Relaxed structures from a DFT study of these cases:
- RuO4 adsorbed on a full inhibitor layer of hexanethiol (bound by HexSH → C6H13S* + ½ H2; 6.1 per nm²) on bare Cu(111)
- the reaction [C6H12S]H* + RuO4 → [C6H12S]ORuO2(OH)* at a full inhibitor layer of hexanethiol (bound by HexSH → C6H13S* + ½ H2; 6.1 per nm²) on bare Cu(111)
- RuO4 adsorbed on a full inhibitor layer of hexanethiol (bound by HexSH → C6H13S* + ½ H2; 6.1 per nm²), less one molecule per cell, on bare Cu(111)

They can include metastable forms and reference structures, such as a clean host or a free molecule. Learned potentials proposed many of the starting structures, and made any amorphous part.

A slab (C54Cu108H117O4RuS9, net moment 1.1 μB), relaxed in r2SCAN+rVV10 with the first 54 atoms held:
293
Lattice="13.0813 0 0 -6.5407 11.3288 0 0 0 32.5" pbc="T T F"
Cu 2.907 0 6
Cu 7.267 0 6
Cu 11.628 0 6
Cu 0.727 1.259 6
Cu 5.087 1.259 6
Cu 9.448 1.259 6
Cu -1.454 2.518 6
Cu 2.907 2.518 6
Cu 7.267 2.518 6
Cu 0.727 3.776 6
Cu 5.087 3.776 6
Cu 9.448 3.776 6
Cu -1.454 5.035 6
Cu 2.907 5.035 6
Cu 7.267 5.035 6
Cu -3.634 6.294 6
Cu 0.727 6.294 6
Cu 5.087 6.294 6
Cu -1.454 7.553 6
Cu 2.907 7.553 6
Cu 7.267 7.553 6
Cu -3.634 8.811 6
Cu 0.727 8.811 6
Cu 5.087 8.811 6
Cu -5.814 10.07 6
Cu -1.453 10.07 6
Cu 2.907 10.07 6
Cu 1.454 0 8.056
Cu 5.814 0 8.056
Cu 10.174 0 8.056
Cu -0.727 1.259 8.056
Cu 3.634 1.259 8.056
Cu 7.994 1.259 8.056
Cu 1.454 2.518 8.056
Cu 5.814 2.518 8.056
Cu 10.174 2.518 8.056
Cu -0.727 3.776 8.056
Cu 3.634 3.776 8.056
Cu 7.994 3.776 8.056
Cu -2.907 5.035 8.056
Cu 1.454 5.035 8.056
Cu 5.814 5.035 8.056
Cu -0.727 6.294 8.056
Cu 3.634 6.294 8.056
Cu 7.994 6.294 8.056
Cu -2.907 7.553 8.056
Cu 1.454 7.553 8.056
Cu 5.814 7.553 8.056
Cu -5.087 8.811 8.056
Cu -0.727 8.811 8.056
Cu 3.634 8.811 8.056
Cu -2.907 10.07 8.056
Cu 1.454 10.07 8.056
Cu 5.814 10.07 8.056
Cu 4.331 5.053 10.049
Cu 2.177 1.245 10.117
Cu 10.895 1.245 10.091
Cu 6.503 1.253 10.146
Cu 0.01 2.519 10.108
Cu 4.35 2.473 10.071
Cu 8.697 2.486 10.089
Cu 10.894 3.744 10.109
Cu 2.178 3.769 10.106
Cu 6.587 3.765 10.102
Cu -0.017 5.017 10.108
Cu 8.684 5.023 10.108
Cu -2.188 6.281 10.097
Cu 2.162 6.303 10.102
Cu -0.014 7.546 10.11
Cu 8.71 7.518 10.114
Cu 4.365 7.557 10.121
Cu -2.199 8.797 10.108
Cu 2.174 8.803 10.091
Cu 6.541 8.8 10.134
Cu -4.352 10.054 10.08
Cu -0.012 10.073 10.102
Cu 4.366 10.074 10.098
Cu 2.17 11.299 10.123
Cu 6.546 11.314 10.117
Cu 6.526 6.266 10.152
Cu -2.175 11.308 10.188
Cu 5.059 3.787 11.903
Cu 0.782 1.294 12.148
Cu 9.508 1.28 12.108
Cu 2.914 2.497 12.126
Cu 9.369 3.714 12.069
Cu -1.439 5.022 12.133
Cu 2.855 5.056 12.137
Cu 0.701 6.343 12.132
Cu -1.543 7.501 12.14
Cu 2.849 7.552 12.149
Cu -3.676 8.719 12.121
Cu 0.79 8.861 12.112
Cu 5.074 11.306 12.145
Cu 2.888 0.015 12.172
Cu 7.25 2.45 12.246
Cu -1.43 2.52 12.158
Cu 0.756 3.767 12.175
Cu 9.405 6.236 12.152
Cu 5.063 6.339 12.18
Cu 7.215 7.561 12.184
Cu 5.151 8.863 12.174
Cu -1.462 10.011 12.208
Cu -5.775 10.083 12.158
Cu 2.923 10.085 12.151
Cu 0.669 11.31 12.163
Cu 5.02 1.178 12.355
Cu 7.206 5.044 12.423
O 6.168 3.658 13.501
O 4.094 5.414 13.553
S 8.291 1.079 13.932
S -0.66 1.189 13.896
O 2.857 3.087 13.898
S 10.223 4.892 13.85
S -0.551 8.629 13.877
S 3.67 8.793 13.902
S -4.132 9.994 13.911
S 0.488 5.125 13.972
S 7.423 6.611 14.175
Ru 4.512 3.647 14.478
S 5.017 1.377 14.781
H 6.792 9.593 14.948
H 2.609 5.574 15.081
H 5.189 6.391 15.099
H 7.193 2.811 15.203
H -3.108 6.87 15.193
H 8.949 2.958 15.275
H -0.879 3.11 15.302
C -2.544 5.945 15.333
H -1.472 6.15 15.291
C -5.345 10.012 15.303
H 2.118 9.993 15.284
H 3.722 10.732 15.305
H 10.757 2.074 15.355
C 11.846 2.082 15.407
C 8.116 2.256 15.351
C 1.561 5.642 15.373
C 3.184 9.784 15.386
H -0.537 10.475 15.407
H 1.309 6.696 15.528
C 6.134 6.791 15.466
H -2 9.482 15.527
C -0.91 9.45 15.477
H -5.501 11.071 15.509
H 6.007 7.862 15.624
H 2.791 1.452 15.671
H -2.979 11.21 15.943
C 3.715 0.957 15.984
O 4.519 4.197 16.102
H 8.287 8.205 16.323
H 1.52 3.766 16.412
C -4.799 9.28 16.516
H 7.36 0.681 16.58
C 8.109 1.48 16.648
H 10.608 4.23 16.617
C 1.199 4.801 16.587
H 6.634 5.023 16.574
H 9.054 5.038 16.574
C -2.95 5.214 16.594
H -0.639 7.664 16.649
H 0.765 8.714 16.618
H 12.091 0.351 16.66
C -0.73 1.416 16.674
H 0.365 1.47 16.703
H 0.105 4.78 16.684
C 6.58 6.1 16.744
H 2.999 8.072 16.674
C -0.328 8.712 16.668
H 4.577 8.818 16.696
C 3.508 9.043 16.667
H -3.755 9.563 16.679
H 9.075 0.987 16.79
H 7.587 6.43 17.024
C 4.196 1.399 17.36
H 4.328 2.485 17.357
H 5.187 0.97 17.54
H 4.599 6.325 17.551
H 6.802 2.81 17.721
H 6.444 9.362 17.658
H -2.922 7.02 17.786
C 7.504 9.614 17.785
H 10.682 2.056 17.88
C 11.778 2.062 17.933
C 7.793 2.361 17.851
H 8.503 3.194 17.896
H 2.876 5.172 17.886
C 1.792 5.32 17.894
C -2.563 5.984 17.852
H -1.469 6.045 17.91
C 5.633 6.403 17.898
C 3.133 9.843 17.911
H 2.068 10.104 17.886
H -5.546 10.697 17.939
H 3.673 10.797 17.904
H -1.006 3.115 17.969
H 1.619 6.403 17.967
H -1.894 9.386 17.975
C -0.796 9.364 17.965
H -0.478 10.414 17.977
H 5.776 7.444 18.203
H 2.27 1.389 18.334
C 3.284 1.007 18.512
H -3.342 11.244 18.574
H 5.34 4.538 18.931
H 7.929 7.837 18.946
H 1.321 3.558 19.048
C -5.028 8.925 19.029
H 7.137 0.747 19.119
H 10.264 4.28 19.142
C 1.181 4.645 19.118
H 0.095 4.81 19.115
C 9.982 5.34 19.123
H 8.886 5.358 19.097
C 5.834 5.502 19.111
H -3.945 9.099 19.088
H 11.941 0.313 19.187
C 12.219 1.375 19.22
C 7.852 1.581 19.158
H 6.899 5.269 19.233
H -0.599 7.626 19.222
H 2.941 8.13 19.203
C -0.307 8.681 19.234
H 4.522 8.863 19.22
C 3.453 9.101 19.201
H 8.84 1.114 19.253
H 0.233 1.393 19.288
H 0.788 8.692 19.263
C 3.81 1.549 19.836
H 3.795 2.647 19.807
H 4.866 1.265 19.942
H 6.567 2.858 20.307
H 4.272 6.429 20.255
H 6.321 9.252 20.257
C 7.402 9.425 20.312
H 10.534 2.032 20.378
C 7.571 2.43 20.388
H 8.26 3.283 20.398
C 1.76 5.144 20.435
C -2.611 6.012 20.397
H -1.517 5.961 20.427
C 5.315 6.134 20.396
H -2.863 7.079 20.362
H -1.957 9.339 20.436
H -5.556 10.51 20.372
H 3.592 10.852 20.431
C 11.627 2.022 20.465
H -1.147 3.073 20.497
H 2.828 4.908 20.461
H 1.688 6.24 20.465
C -0.862 9.349 20.487
C 3.092 9.878 20.458
H 2.019 10.101 20.458
H -0.575 10.408 20.483
H 5.861 7.067 20.57
H 1.98 1.308 20.927
C 3.04 1.056 21.051
H -3.452 11.291 21.083
H 4.904 4.296 21.473
H 7.839 7.687 21.539
C 5.44 5.237 21.618
C 7.963 8.773 21.567
H 7.02 0.799 21.712
C 7.701 1.656 21.692
H 1.14 3.463 21.655
H 10.177 4.335 21.744
C 1.083 4.555 21.664
H 0.025 4.827 21.705
H 8.806 5.439 21.662
C 9.898 5.389 21.662
H -4.048 8.974 21.671
C 3.47 9.144 21.738
H 11.724 0.284 21.766
H 8.714 1.266 21.823
C 12.029 1.333 21.762
H 6.485 4.982 21.815
H -0.701 7.646 21.821
H 2.994 8.16 21.783
C -0.402 8.696 21.782
H 4.55 8.98 21.793
H 0.031 1.356 21.904
H 0.686 8.731 21.875
C 3.556 1.63 22.363
H 3.457 2.718 22.381
H 4.614 1.394 22.502
H 5.038 5.717 22.513
H 7.468 9.142 22.468
H 11.574 1.817 22.629
H 7.469 2.283 22.556
H 1.552 4.905 22.586
H -2.829 5.901 22.559
H 3.171 9.703 22.626
H -0.825 9.197 22.656
H 3.008 1.233 23.22

A slab (C54Cu108H117O4RuS9), relaxed in r2SCAN+rVV10 with the first 54 atoms held:
293
Lattice="13.0813 0 0 -6.5407 11.3288 0 0 0 32.5" pbc="T T F"
Cu 2.907 0 6
Cu 7.267 0 6
Cu 11.628 0 6
Cu 0.727 1.259 6
Cu 5.087 1.259 6
Cu 9.448 1.259 6
Cu -1.454 2.518 6
Cu 2.907 2.518 6
Cu 7.267 2.518 6
Cu 0.727 3.776 6
Cu 5.087 3.776 6
Cu 9.448 3.776 6
Cu -1.454 5.035 6
Cu 2.907 5.035 6
Cu 7.267 5.035 6
Cu -3.634 6.294 6
Cu 0.727 6.294 6
Cu 5.087 6.294 6
Cu -1.454 7.553 6
Cu 2.907 7.553 6
Cu 7.267 7.553 6
Cu -3.634 8.811 6
Cu 0.727 8.811 6
Cu 5.087 8.811 6
Cu -5.814 10.07 6
Cu -1.453 10.07 6
Cu 2.907 10.07 6
Cu 1.454 0 8.056
Cu 5.814 0 8.056
Cu 10.174 0 8.056
Cu -0.727 1.259 8.056
Cu 3.634 1.259 8.056
Cu 7.994 1.259 8.056
Cu 1.454 2.518 8.056
Cu 5.814 2.518 8.056
Cu 10.174 2.518 8.056
Cu -0.727 3.776 8.056
Cu 3.634 3.776 8.056
Cu 7.994 3.776 8.056
Cu -2.907 5.035 8.056
Cu 1.454 5.035 8.056
Cu 5.814 5.035 8.056
Cu -0.727 6.294 8.056
Cu 3.634 6.294 8.056
Cu 7.994 6.294 8.056
Cu -2.907 7.553 8.056
Cu 1.454 7.553 8.056
Cu 5.814 7.553 8.056
Cu -5.087 8.811 8.056
Cu -0.727 8.811 8.056
Cu 3.634 8.811 8.056
Cu -2.907 10.07 8.056
Cu 1.454 10.07 8.056
Cu 5.814 10.07 8.056
Cu 2.163 1.251 10.1
Cu 6.536 1.259 10.124
Cu 10.878 1.25 10.085
Cu -0.003 2.52 10.094
Cu 4.358 2.507 10.098
Cu 8.732 2.525 10.116
Cu 10.874 3.747 10.14
Cu 2.187 3.755 10.133
Cu 6.531 3.762 10.116
Cu 0.008 5.031 10.104
Cu 4.34 5.028 10.119
Cu 8.704 5.011 10.128
Cu -2.197 6.279 10.076
Cu 6.53 6.288 10.114
Cu -0.027 7.496 10.08
Cu 4.357 7.51 10.137
Cu 8.714 7.547 10.111
Cu -2.19 8.803 10.104
Cu 2.225 8.802 10.08
Cu 6.534 8.806 10.061
Cu -4.356 10.079 10.093
Cu -0.02 10.076 10.068
Cu 4.346 10.086 10.099
Cu -2.185 11.315 10.135
Cu 2.166 11.294 10.138
Cu 6.537 11.312 10.127
Cu 2.178 6.316 10.15
Cu 0.714 8.804 11.918
Cu 5.11 8.88 12.039
Cu 9.44 1.212 12.122
Cu 0.76 1.28 12.141
Cu 7.284 2.543 12.146
Cu 11.61 2.486 12.147
Cu 5.024 3.727 12.138
Cu 0.673 3.751 12.144
Cu -1.424 4.992 12.079
Cu 7.274 5.07 12.146
Cu 9.397 6.334 12.12
Cu -1.51 7.485 12.128
Cu 7.2 7.543 12.126
Cu -3.605 8.854 12.129
Cu -5.808 10.07 12.143
Cu 5.039 11.31 12.142
Cu 5.133 1.277 12.164
Cu 2.898 2.504 12.169
Cu 2.916 5.052 12.158
Cu 5.086 6.256 12.247
Cu -1.483 10.054 12.188
Cu -3.682 11.314 12.159
Cu 0.706 11.311 12.162
Cu 0.697 6.278 12.275
Cu 2.972 7.566 12.293
Cu 2.906 10.092 12.281
Cu 9.443 3.825 12.358
O 1.333 7.867 13.479
S -0.658 1.166 13.909
S 3.622 1.18 13.936
S 8.659 2.259 13.946
S -2.811 5.383 13.939
S 8.045 8.681 13.894
S 1.535 4.731 13.97
S 5.821 4.77 13.954
S 4.482 8.101 13.952
O 0.329 11.085 13.995
S -1.379 8.756 14.12
Ru 0.789 9.403 14.465
O 2.739 10.133 14.607
H 6.524 1.809 14.993
H 8.195 5.189 15.14
C 3.799 9.504 15.13
H 6.349 9.85 15.12
H 4.646 10.203 15.14
H 10.844 2.387 15.232
H -0.279 5.725 15.224
H 1.849 2.084 15.283
H -0.634 3.151 15.265
H 4.03 5.569 15.347
H 1.206 6.681 15.332
H -3.232 9.623 15.35
C 7.389 9.626 15.341
C 2.933 2.047 15.419
C -1.167 2.202 15.353
C 7.485 2.171 15.361
H 3.311 3.07 15.374
C 9.169 5.608 15.404
C 0.802 5.672 15.388
H -5.146 10.574 15.372
C 5.108 5.475 15.505
H 9.055 6.691 15.487
H 7.376 3.218 15.641
H 5.524 6.48 15.567
C -2.189 9.452 15.596
H -1.703 10.422 15.72
O 0.703 9.18 16.346
H 7.718 0.301 16.374
H 2.947 7.982 16.41
C 7.995 1.344 16.531
C 3.702 8.775 16.476
H 11.769 0.465 16.586
H 9.09 1.372 16.572
C 12.227 1.458 16.639
H 9.67 3.912 16.623
H 6.942 7.911 16.553
H 4.657 8.258 16.616
C 7.549 8.823 16.618
H 2.936 0.325 16.706
H 4.424 1.243 16.741
H 0.226 1.285 16.711
C 3.332 1.346 16.704
H 4.993 3.686 16.716
H 0.778 3.983 16.726
C 5.451 4.68 16.745
C 1.167 5.005 16.698
C 9.756 5.002 16.666
H -2.253 5.225 16.711
H -4.499 8.489 16.707
H 1.561 9.464 16.68
H 6.53 4.515 16.784
H 2.258 4.912 16.76
H -1.023 8.071 16.76
C -1.984 8.575 16.822
H -2.743 7.791 16.858
C 3.475 9.629 17.727
H 2.528 10.181 17.717
H 6.327 1.926 17.775
C 7.421 1.871 17.845
H 4.23 10.419 17.773
C 2.844 2.083 17.95
H 1.756 2.2 17.907
C 11.73 2.169 17.895
H 10.639 2.262 17.852
H -0.967 3.196 17.923
H 8.007 5.358 17.894
C 9.087 5.54 17.931
C 0.661 5.785 17.907
H -0.432 5.876 17.859
H 1.042 6.813 17.863
C 7.185 9.606 17.876
H 6.128 9.881 17.852
H -1.361 10.291 17.933
H -5.342 10.553 17.889
H 7.76 2.906 17.987
H 3.247 3.102 17.956
C 5.038 5.433 18.005
H 3.96 5.639 17.987
H 5.525 6.417 18
H 9.197 6.628 17.963
C -2.013 9.422 18.087
H -3.02 9.824 18.248
H 2.922 7.88 18.862
H 7.372 0.048 18.988
C 3.545 8.775 18.992
H 11.74 0.412 19.138
H 8.89 0.921 19.102
C 7.8 1.056 19.072
H 6.961 7.868 19.137
H 4.571 8.405 19.115
H 2.795 0.367 19.249
H 0.13 1.345 19.226
C 3.224 1.376 19.245
C 12.12 1.439 19.176
H 9.454 3.874 19.248
H -2.329 5.044 19.201
C 9.658 4.951 19.214
C 1.061 5.132 19.224
H -0.494 8.401 19.194
H -4.53 8.59 19.195
C 7.483 8.834 19.157
H 4.312 1.23 19.275
H 4.918 3.723 19.314
H 0.666 4.108 19.258
H 6.481 4.496 19.295
C 5.405 4.705 19.29
H 2.152 5.025 19.26
C -1.545 8.682 19.329
H -2.097 7.738 19.436
C 3.106 9.513 20.249
H 2.041 9.756 20.162
H 6.247 1.827 20.345
H 3.625 10.477 20.304
C 7.336 1.705 20.372
C 11.605 2.115 20.439
H 10.512 2.179 20.389
H 7.743 2.722 20.422
H -0.5 6.015 20.408
H 0.995 6.915 20.412
C 7.097 9.595 20.418
H 6.023 9.809 20.395
H -5.49 10.574 20.412
C 2.774 2.117 20.497
H 1.688 2.255 20.465
H 3.194 3.128 20.494
H -1.122 3.152 20.466
C 5.038 5.493 20.54
H 8.017 5.58 20.455
C 9.112 5.616 20.472
H 3.964 5.71 20.528
C 0.589 5.898 20.451
H 5.534 6.471 20.5
H -3.711 6.68 20.454
H -1.181 10.469 20.458
C -1.703 9.514 20.594
H -2.761 9.773 20.72
H 2.827 7.769 21.513
C 3.349 8.729 21.531
C 7.734 0.939 21.626
H 0.77 11.26 21.628
H 11.62 0.378 21.744
H 8.821 0.836 21.697
C 12.011 1.399 21.72
H 6.96 7.875 21.738
H 4.413 8.519 21.67
C 7.446 8.854 21.702
H 2.698 0.413 21.842
H 0.018 1.331 21.81
H 4.243 1.258 21.846
C 3.16 1.402 21.785
H 9.34 3.936 21.832
H 0.557 4.231 21.842
C 5.408 4.784 21.836
H -2.36 5.03 21.806
C 9.629 4.989 21.759
H 2.069 5.133 21.846
C 0.983 5.235 21.764
H -0.119 8.613 21.774
H -4.558 8.685 21.78
C -1.19 8.821 21.849
H 4.906 3.815 21.913
H 6.484 4.597 21.89
H -1.697 7.864 22.005
H 2.999 9.282 22.406
H 7.387 1.447 22.528
H 11.636 1.919 22.604
H 9.238 5.504 22.64
H 0.636 5.813 22.624
H 7.132 9.416 22.585
H 2.848 1.967 22.666
H 5.128 5.375 22.71
H -1.349 9.433 22.739

A slab (C48Cu108H104O4RuS8), relaxed in r2SCAN+rVV10 with the first 54 atoms held:
273
Lattice="13.0813 0 0 -6.5407 11.3288 0 0 0 30" pbc="T T F"
Cu 2.907 0 6
Cu 7.267 0 6
Cu 11.628 0 6
Cu 0.727 1.259 6
Cu 5.087 1.259 6
Cu 9.448 1.259 6
Cu -1.454 2.518 6
Cu 2.907 2.518 6
Cu 7.267 2.518 6
Cu 0.727 3.776 6
Cu 5.087 3.776 6
Cu 9.448 3.776 6
Cu -1.454 5.035 6
Cu 2.907 5.035 6
Cu 7.267 5.035 6
Cu -3.634 6.294 6
Cu 0.727 6.294 6
Cu 5.087 6.294 6
Cu -1.454 7.553 6
Cu 2.907 7.553 6
Cu 7.267 7.553 6
Cu -3.634 8.811 6
Cu 0.727 8.811 6
Cu 5.087 8.811 6
Cu -5.814 10.07 6
Cu -1.453 10.07 6
Cu 2.907 10.07 6
Cu 1.454 0 8.056
Cu 5.814 0 8.056
Cu 10.174 0 8.056
Cu -0.727 1.259 8.056
Cu 3.634 1.259 8.056
Cu 7.994 1.259 8.056
Cu 1.454 2.518 8.056
Cu 5.814 2.518 8.056
Cu 10.174 2.518 8.056
Cu -0.727 3.776 8.056
Cu 3.634 3.776 8.056
Cu 7.994 3.776 8.056
Cu -2.907 5.035 8.056
Cu 1.454 5.035 8.056
Cu 5.814 5.035 8.056
Cu -0.727 6.294 8.056
Cu 3.634 6.294 8.056
Cu 7.994 6.294 8.056
Cu -2.907 7.553 8.056
Cu 1.454 7.553 8.056
Cu 5.814 7.553 8.056
Cu -5.087 8.811 8.056
Cu -0.727 8.811 8.056
Cu 3.634 8.811 8.056
Cu -2.907 10.07 8.056
Cu 1.454 10.07 8.056
Cu 5.814 10.07 8.056
Cu 2.163 1.248 10.09
Cu 6.52 1.25 10.092
Cu 10.888 1.243 10.096
Cu 0 2.515 10.093
Cu 4.36 2.518 10.091
Cu 8.72 2.515 10.095
Cu 2.176 3.761 10.129
Cu 6.539 3.759 10.127
Cu 10.899 3.756 10.132
Cu -0.015 5.025 10.092
Cu 4.347 5.028 10.097
Cu 8.704 5.024 10.091
Cu -2.181 6.286 10.084
Cu 2.187 6.292 10.088
Cu 6.541 6.294 10.096
Cu 0.002 7.543 10.138
Cu 4.364 7.534 10.143
Cu 8.718 7.537 10.132
Cu -2.198 8.8 10.083
Cu 2.154 8.799 10.097
Cu 6.512 8.798 10.109
Cu -4.365 10.064 10.096
Cu 0.003 10.059 10.106
Cu 4.36 10.055 10.124
Cu -2.187 11.314 10.123
Cu 2.175 11.324 10.111
Cu 6.539 11.309 10.129
Cu 0.762 1.283 12.137
Cu 5.104 1.294 12.143
Cu 9.485 1.289 12.147
Cu 2.894 2.526 12.141
Cu 11.621 2.517 12.147
Cu 0.677 3.75 12.15
Cu 9.393 3.749 12.143
Cu 5.027 3.757 12.143
Cu -1.417 5.055 12.144
Cu 2.937 5.07 12.141
Cu 7.304 5.065 12.138
Cu 0.728 6.297 12.131
Cu 9.447 6.289 12.142
Cu -1.498 7.513 12.119
Cu 2.906 7.533 12.139
Cu 7.23 7.527 12.148
Cu -3.575 8.838 12.144
Cu -1.471 10.091 12.131
Cu 2.877 10.114 12.111
Cu 7.253 10.059 12.148
Cu -3.694 11.307 12.142
Cu 0.65 11.32 12.133
Cu 7.252 2.523 12.151
Cu 5.091 6.28 12.17
Cu 0.727 8.83 12.217
Cu 5.074 8.796 12.231
Cu 5.035 11.285 12.156
O 2.406 8.854 13.553
S 3.634 1.219 13.904
S 8 1.182 13.882
S 12.387 1.193 13.882
S 5.883 4.888 13.906
S 1.44 4.991 13.894
S 10.195 4.965 13.899
S -5.007 8.757 13.885
S -0.896 8.799 13.905
O 4.903 8.719 14.134
Ru 3.419 9.114 15.118
H 1.979 2.333 15.249
H -0.913 3.16 15.24
H -0.347 5.909 15.215
H 4.152 5.892 15.242
H 5.616 6.88 15.224
H 6.488 9.937 15.225
H 6.339 2.196 15.286
H 10.697 2.162 15.271
H 7.857 3.104 15.309
H 3.521 3.204 15.259
C 0.739 5.913 15.342
C 5.239 5.862 15.341
H 8.552 6.085 15.253
H -2.97 6.926 15.281
H 1.104 6.938 15.266
H -4.986 10.705 15.29
H -0.988 10.774 15.254
C 7.424 2.103 15.382
C 11.786 2.142 15.353
C 3.06 2.218 15.356
C 9.63 5.947 15.363
C -5.526 9.757 15.353
H -2.492 9.843 15.363
C -1.401 9.772 15.391
O 3.514 10.741 15.618
O 3.054 7.878 16.242
H 7.432 0.366 16.65
H 0.26 1.404 16.639
C -0.834 1.477 16.633
C 3.446 1.523 16.647
C 1.191 5.247 16.625
H 2.283 5.168 16.618
C 5.675 5.22 16.643
C 9.998 5.223 16.643
H 7.387 8.005 16.575
C 7.859 8.993 16.627
H 0.201 9.053 16.628
H 3.011 0.517 16.665
H 11.858 0.456 16.656
H 8.927 1.257 16.661
H 4.532 1.381 16.673
C 7.841 1.384 16.65
H 0.803 4.221 16.664
H 5.3 4.19 16.693
H 9.515 4.239 16.657
H -2.005 5.03 16.657
H 6.77 5.143 16.667
H -1.252 8.073 16.695
H -4.143 8.813 16.703
C -0.894 9.109 16.656
H 10.688 2.366 17.827
H 4.099 6.102 17.823
H 1.194 7.022 17.828
H 5.573 7.029 17.814
H 6.276 9.82 17.829
C 7.389 2.127 17.903
H 6.296 2.234 17.903
C 11.776 2.23 17.873
C 3 2.29 17.889
H 1.915 2.441 17.859
H -0.877 3.241 17.882
H 7.785 3.151 17.888
H 3.442 3.294 17.88
C 0.761 6.017 17.869
C 5.189 6.001 17.861
C 9.606 6.006 17.892
H -0.329 6.145 17.872
H 8.527 6.203 17.881
H -2.992 6.991 17.875
C 7.368 9.725 17.872
H -2.443 9.923 17.915
C -1.348 9.852 17.908
H -5.321 10.75 17.877
H -0.983 10.886 17.876
H 2.277 5.173 19.14
H 7.432 0.412 19.207
H 11.67 0.519 19.17
H 2.941 0.568 19.18
H 0.14 1.329 19.19
H 8.922 1.331 19.188
H 4.465 1.425 19.208
C 7.828 1.436 19.188
C 12.139 1.511 19.166
C 3.378 1.576 19.18
H 0.754 4.316 19.191
H 5.224 4.323 19.209
H 9.498 4.296 19.195
H -2.022 5.085 19.186
C 1.19 5.323 19.156
H 6.704 5.254 19.201
C 9.98 5.282 19.179
C 5.61 5.351 19.171
H 7.384 7.998 19.158
H -1.221 8.146 19.21
H -4.213 8.922 19.19
C 7.776 9.023 19.161
H 0.219 9.139 19.2
C -0.877 9.188 19.195
C 7.387 2.177 20.443
C 2.937 2.32 20.433
H 6.295 2.283 20.433
C 11.729 2.276 20.417
H 1.851 2.467 20.399
H 10.65 2.466 20.385
H 7.78 3.2 20.415
H -0.88 3.265 20.406
H 3.371 3.326 20.424
C -3.484 6.054 20.435
C 0.802 6.086 20.415
C 5.137 6.11 20.404
H 4.046 6.211 20.367
H 8.518 6.242 20.425
H -0.281 6.259 20.409
H -3.012 7.044 20.406
H 1.262 7.081 20.386
H 5.532 7.132 20.371
C 7.303 9.743 20.417
H 6.21 9.822 20.397
C -1.365 9.9 20.449
H -2.459 9.966 20.422
H -5.406 10.775 20.398
H -1.008 10.936 20.436
C 7.825 1.491 21.729
C 3.318 1.607 21.722
C 12.085 1.553 21.708
C 9.982 5.34 21.723
C 1.198 5.373 21.701
C 5.551 5.436 21.706
C 7.749 9.064 21.705
C -0.923 9.22 21.737
H 7.413 0.481 21.795
H 2.878 0.606 21.765
H 11.6 0.574 21.757
H 0.082 1.387 21.783
H 8.914 1.404 21.776
H 4.403 1.488 21.802
H 0.726 4.388 21.768
H 5.138 4.426 21.774
H 9.498 4.361 21.791
H -2.02 5.174 21.775
H 2.279 5.218 21.75
H 6.639 5.345 21.773
H 7.354 8.047 21.772
H -1.308 8.198 21.796
H -4.242 8.995 21.757
H 0.168 9.161 21.795
H 7.496 2.044 22.612
H 11.774 2.124 22.586
H 2.977 2.16 22.6
H -3.392 5.918 22.602
H 0.902 5.945 22.582
H 5.209 5.996 22.578
H 7.406 9.613 22.585
H -1.276 9.761 22.617
